Relaxed structures: Pnma CaSnO3(100) on Fd-3m La2Zr2O7(110)

2 cells of CaSnO3(100) on 1 of La2Zr2O7(110), with [010] along [1-10]; the film is strained by −2.1% and −3.3% in the plane and +2.0% along its normal. The learned potential PET-MAD placed the film on the substrate, for up to three pairs of terminations. DFT then relaxed up to 6 Å on each side of the interface, with the rest of the substrate held and the rest of the film rigid, and the same atoms of each slab alone.

The strained slab of Pnma CaSnO3(100) alone (28 Ca, 84 O and 28 Sn atoms), relaxed in r2SCAN+rVV10:
140
Lattice="7.6252 0 0 0 10.7837 0 0 0 33.6" pbc="T T F"
O 1.646 0.083 7.189
O 5.255 0.081 7.186
O 1.643 5.473 7.188
O 5.256 5.474 7.188
O 7.262 3.471 7.482
O 7.263 8.867 7.485
Ca 7.263 1.069 7.577
Ca 7.262 6.464 7.577
O 3.449 3.098 7.708
O 3.45 8.487 7.708
Sn 1.576 3.761 8.104
Sn 5.323 3.762 8.104
Sn 1.578 9.154 8.106
Sn 5.322 9.153 8.105
Ca 3.452 0.933 8.242
Ca 3.448 6.322 8.242
O 1.118 2.091 9.236
O 5.779 2.09 9.234
O 1.121 7.482 9.235
O 5.781 7.483 9.235
O 1.846 4.656 9.919
O 5.056 4.656 9.919
O 1.845 10.047 9.92
O 5.053 10.048 9.919
O 3.45 1.577 10.651
Ca 7.262 3.568 10.671
O 3.45 6.968 10.651
Ca 7.263 8.96 10.67
Sn 1.55 1.007 10.951
Sn 5.35 1.007 10.951
Sn 1.55 6.399 10.951
Sn 5.35 6.399 10.951
O 7.263 0.418 11.183
O 7.263 5.81 11.183
Ca 3.45 3.772 11.351
Ca 3.45 9.163 11.352
O 1.124 2.632 12.152
O 5.775 2.633 12.15
O 1.125 8.024 12.151
O 5.775 8.025 12.15
O 1.961 5.353 12.705
O 4.94 5.354 12.704
O 1.961 10.744 12.705
O 4.94 10.746 12.704
Ca 7.264 1.095 13.51
Ca 7.264 6.487 13.51
O 3.45 3.108 13.62
O 3.45 8.5 13.62
Sn 1.543 3.703 13.867
Sn 5.356 3.702 13.866
Sn 1.543 9.095 13.867
Sn 5.356 9.094 13.866
O 7.261 4.298 14.113
O 7.261 9.69 14.113
Ca 3.449 0.919 14.222
Ca 3.449 6.311 14.222
O 5.77 2.049 15.025
O 1.126 2.052 15.027
O 1.126 7.444 15.027
O 5.77 7.441 15.025
O 1.958 4.747 15.605
O 4.937 4.748 15.603
O 1.958 10.139 15.605
O 4.937 10.14 15.603
Ca 7.262 3.613 16.41
Ca 7.262 9.005 16.41
O 3.448 1.603 16.52
O 3.448 6.994 16.52
Sn 1.543 1.006 16.766
Sn 5.355 1.008 16.765
Sn 1.543 6.398 16.766
Sn 5.355 6.399 16.765
O 7.263 0.411 17.011
O 7.263 5.803 17.011
Ca 3.451 3.793 17.122
Ca 3.451 9.184 17.122
O 1.125 2.658 17.927
O 5.775 2.656 17.927
O 1.125 8.05 17.927
O 5.775 8.048 17.927
O 1.961 5.353 18.504
O 4.94 5.354 18.503
O 1.961 10.744 18.504
O 4.94 10.746 18.503
Ca 7.264 1.095 19.309
Ca 7.264 6.487 19.309
O 3.45 3.108 19.418
O 3.45 8.5 19.418
Sn 1.543 3.703 19.666
Sn 5.356 3.702 19.665
Sn 1.543 9.095 19.666
Sn 5.356 9.094 19.665
O 7.261 4.298 19.912
O 7.261 9.69 19.912
Ca 3.449 0.919 20.02
Ca 3.449 6.311 20.02
O 5.77 2.049 20.824
O 1.126 2.052 20.826
O 1.126 7.444 20.826
O 5.77 7.441 20.824
O 1.965 4.767 21.395
O 4.928 4.768 21.391
O 1.965 10.159 21.395
O 4.928 10.16 21.391
Ca 7.262 3.637 22.143
Ca 7.262 9.029 22.143
O 3.448 1.597 22.381
O 3.448 6.989 22.381
Sn 1.527 1.007 22.579
Sn 5.369 1.007 22.578
Sn 1.527 6.399 22.579
Sn 5.369 6.399 22.578
O 7.261 0.408 22.862
Ca 3.449 3.826 22.936
O 7.261 5.799 22.862
Ca 3.449 9.218 22.936
O 1.156 2.745 23.593
O 5.739 2.745 23.589
O 1.156 8.136 23.593
O 5.739 8.137 23.589
O 4.965 5.384 24.35
O 4.965 10.776 24.35
O 1.926 5.387 24.356
O 1.926 10.779 24.356
Ca 7.264 1.111 25.294
Ca 7.264 6.502 25.294
O 3.449 3.462 25.412
Sn 1.439 3.654 25.372
Sn 5.458 3.651 25.369
O 3.449 8.854 25.412
Sn 1.439 9.045 25.372
Sn 5.458 9.043 25.369
Ca 3.447 1.163 25.842
Ca 3.447 6.555 25.842
O 7.26 4.385 25.867
O 7.26 9.777 25.867
O 1.384 2.007 26.419
O 5.512 2.002 26.411
O 1.384 7.399 26.419
O 5.512 7.393 26.411
